Relaxed surfaces of N9Ti10In2 (R-3m)

Miller indices refer to the conventional cell with roughly a = 3.0 Å, c = 88.7 Å. A slab's termination, or an adsorbate's site, needn't be the most stable one. Unless it was free, the lattice is the bulk crystal's, which may come from another functional.

A (0001) slab (2 In, 9 N and 10 Ti atoms), relaxed in RPBE:
21
Lattice="3.0496 0 0 -1.5248 2.641 0 0 0 41.5025" pbc="T T F"
In 0 0 7.286
Ti 1.525 0.88 9.808
N 0 1.761 10.922
Ti 0 0 12.152
N 1.525 0.88 13.396
Ti 0 1.761 14.653
N 0 0 15.849
Ti 1.525 0.88 17.063
N 0 1.761 18.304
Ti 0 0 19.539
N 1.525 0.88 20.751
Ti 0 1.761 21.963
N 0 0 23.198
Ti 1.525 0.88 24.439
N 0 1.761 25.653
Ti 0 0 26.85
N 1.525 0.88 28.106
Ti 0 1.761 29.351
N 0 0 30.58
Ti 1.525 0.88 31.695
In 0 1.761 34.216

A (0001) slab with O added as an adsorbate (8 In, 36 N, 1 O and 40 Ti atoms), relaxed in RPBE with the first 44 atoms held:
85
Lattice="6.0992 0 0 -3.0496 5.282 0 0 0 41.5025" pbc="T T F"
In 0 0 6.036
In 3.05 0 6.036
In -1.525 2.641 6.036
In 1.525 2.641 6.036
Ti 1.525 0.88 8.558
Ti 4.574 0.88 8.558
Ti 0 3.521 8.558
Ti 3.05 3.521 8.558
N 0 1.761 9.672
N 3.05 1.761 9.672
N -1.525 4.402 9.672
N 1.525 4.402 9.672
Ti 0 0 10.902
Ti 3.05 0 10.902
Ti -1.525 2.641 10.902
Ti 1.525 2.641 10.902
N 1.525 0.88 12.146
N 4.574 0.88 12.146
N 0 3.521 12.146
N 3.05 3.521 12.146
Ti 0 1.761 13.403
Ti 3.05 1.761 13.403
Ti -1.525 4.402 13.403
Ti 1.525 4.402 13.403
N 0 0 14.599
N 3.05 0 14.599
N -1.525 2.641 14.599
N 1.525 2.641 14.599
Ti 1.525 0.88 15.813
Ti 4.574 0.88 15.813
Ti 0 3.521 15.813
Ti 3.05 3.521 15.813
N 0 1.761 17.054
N 3.05 1.761 17.054
N -1.525 4.402 17.054
N 1.525 4.402 17.054
Ti 0 0 18.289
Ti 3.05 0 18.289
Ti -1.525 2.641 18.289
Ti 1.525 2.641 18.289
N 1.525 0.88 19.501
N 4.574 0.88 19.501
N 0 3.521 19.501
N 3.05 3.521 19.501
Ti 0 1.76 20.721
Ti 3.05 1.761 20.723
Ti -1.525 4.402 20.721
Ti 1.525 4.402 20.721
N 0 0 21.954
N -1.524 2.641 21.955
N 1.524 2.641 21.955
N 0 5.281 21.955
Ti 1.524 0.88 23.2
Ti 4.575 0.88 23.2
Ti 0 3.521 23.202
Ti 3.05 3.522 23.2
N 0 1.762 24.42
N 3.05 1.761 24.421
N -1.524 4.401 24.42
N 1.524 4.401 24.42
Ti 0 0 25.611
Ti 3.05 0 25.623
Ti -1.525 2.641 25.623
Ti 1.525 2.641 25.623
N 1.523 0.879 26.87
N 4.576 0.879 26.87
N 0 3.521 26.868
N 3.05 3.523 26.87
Ti 0 1.762 28.121
Ti 3.05 1.761 28.134
Ti -1.524 4.401 28.121
Ti 1.524 4.401 28.121
N 0 0 29.355
N -1.519 2.645 29.359
N 1.519 2.645 29.359
N 0 5.275 29.359
Ti 1.524 0.88 30.454
Ti 4.576 0.88 30.454
Ti 0 3.521 30.466
Ti 3.05 3.523 30.454
In 3.05 1.761 32.881
In 0 1.78 32.98
In -1.508 4.392 32.98
In 1.508 4.392 32.98
O 0 0 34.246

A (0001) slab with O added as an adsorbate (8 In, 36 N, 1 O and 40 Ti atoms), relaxed in RPBE with the first 44 atoms held:
85
Lattice="6.0992 0 0 -3.0496 5.282 0 0 0 41.5025" pbc="T T F"
In 0 0 6.036
In 3.05 0 6.036
In -1.525 2.641 6.036
In 1.525 2.641 6.036
Ti 1.525 0.88 8.558
Ti 4.574 0.88 8.558
Ti 0 3.521 8.558
Ti 3.05 3.521 8.558
N 0 1.761 9.672
N 3.05 1.761 9.672
N -1.525 4.402 9.672
N 1.525 4.402 9.672
Ti 0 0 10.902
Ti 3.05 0 10.902
Ti -1.525 2.641 10.902
Ti 1.525 2.641 10.902
N 1.525 0.88 12.146
N 4.574 0.88 12.146
N 0 3.521 12.146
N 3.05 3.521 12.146
Ti 0 1.761 13.403
Ti 3.05 1.761 13.403
Ti -1.525 4.402 13.403
Ti 1.525 4.402 13.403
N 0 0 14.599
N 3.05 0 14.599
N -1.525 2.641 14.599
N 1.525 2.641 14.599
Ti 1.525 0.88 15.813
Ti 4.574 0.88 15.813
Ti 0 3.521 15.813
Ti 3.05 3.521 15.813
N 0 1.761 17.054
N 3.05 1.761 17.054
N -1.525 4.402 17.054
N 1.525 4.402 17.054
Ti 0 0 18.289
Ti 3.05 0 18.289
Ti -1.525 2.641 18.289
Ti 1.525 2.641 18.289
N 1.525 0.88 19.501
N 4.574 0.88 19.501
N 0 3.521 19.501
N 3.05 3.521 19.501
Ti -0.001 1.76 20.719
Ti 3.05 1.76 20.719
Ti -1.525 4.402 20.719
Ti 1.525 4.403 20.719
N 0 0 21.955
N 3.049 0 21.955
N -1.525 2.641 21.955
N 1.525 2.641 21.955
Ti 1.525 0.88 23.203
Ti 4.574 0.88 23.201
Ti 0 3.521 23.203
Ti 3.05 3.521 23.203
N 0 1.761 24.417
N 3.05 1.761 24.417
N -1.525 4.402 24.418
N 1.525 4.402 24.417
Ti 3.05 0.001 25.616
Ti 6.098 0.001 25.616
Ti 1.525 2.641 25.623
Ti 4.574 2.64 25.616
N 1.525 0.88 26.871
N 4.574 0.88 26.871
N 0 3.522 26.871
N 3.05 3.522 26.871
Ti 0.002 1.762 28.122
Ti 3.048 1.762 28.122
Ti -1.525 4.402 28.128
Ti 1.525 4.4 28.122
N 1.525 2.641 29.345
N -1.525 2.649 29.356
N -3.043 5.278 29.356
N -0.007 5.278 29.356
Ti 4.574 0.88 30.441
Ti 1.525 0.88 30.47
Ti 0 3.521 30.47
Ti 3.049 3.521 30.47
In -1.525 4.402 32.898
In 0.038 1.782 32.978
In 3.012 1.782 32.978
In 1.525 4.358 32.978
O 4.574 0.88 34.206
